Relaxed crystal structures

PdCd (P4/mmm), relaxed in r2SCAN:
{"group": "P4/mmm", "cell": {"a": 3.031, "c": 3.679}, "sites": [["Pd", "1a", 0, 0, 0], ["Cd", "1d", 0.5, 0.5, 0.5]]}

PtCd (P4/mmm), relaxed in r2SCAN:
{"group": "P4/mmm", "cell": {"a": 2.978, "c": 3.838}, "sites": [["Pt", "1a", 0, 0, 0], ["Cd", "1d", 0.5, 0.5, 0.5]]}

LiCd (Fd-3m), relaxed in r2SCAN:
{"group": "Fd-3m", "origin": 2, "cell": {"a": 6.671}, "sites": [["Cd", "8a", 0.125, 0.125, 0.125], ["Li", "8b", 0.375, 0.375, 0.375]]}

PdCd (P4/mmm), relaxed in BEEF-vdW:
{"group": "P4/mmm", "cell": {"a": 3.106, "c": 3.729}, "sites": [["Pd", "1a", 0, 0, 0], ["Cd", "1d", 0.5, 0.5, 0.5]]}
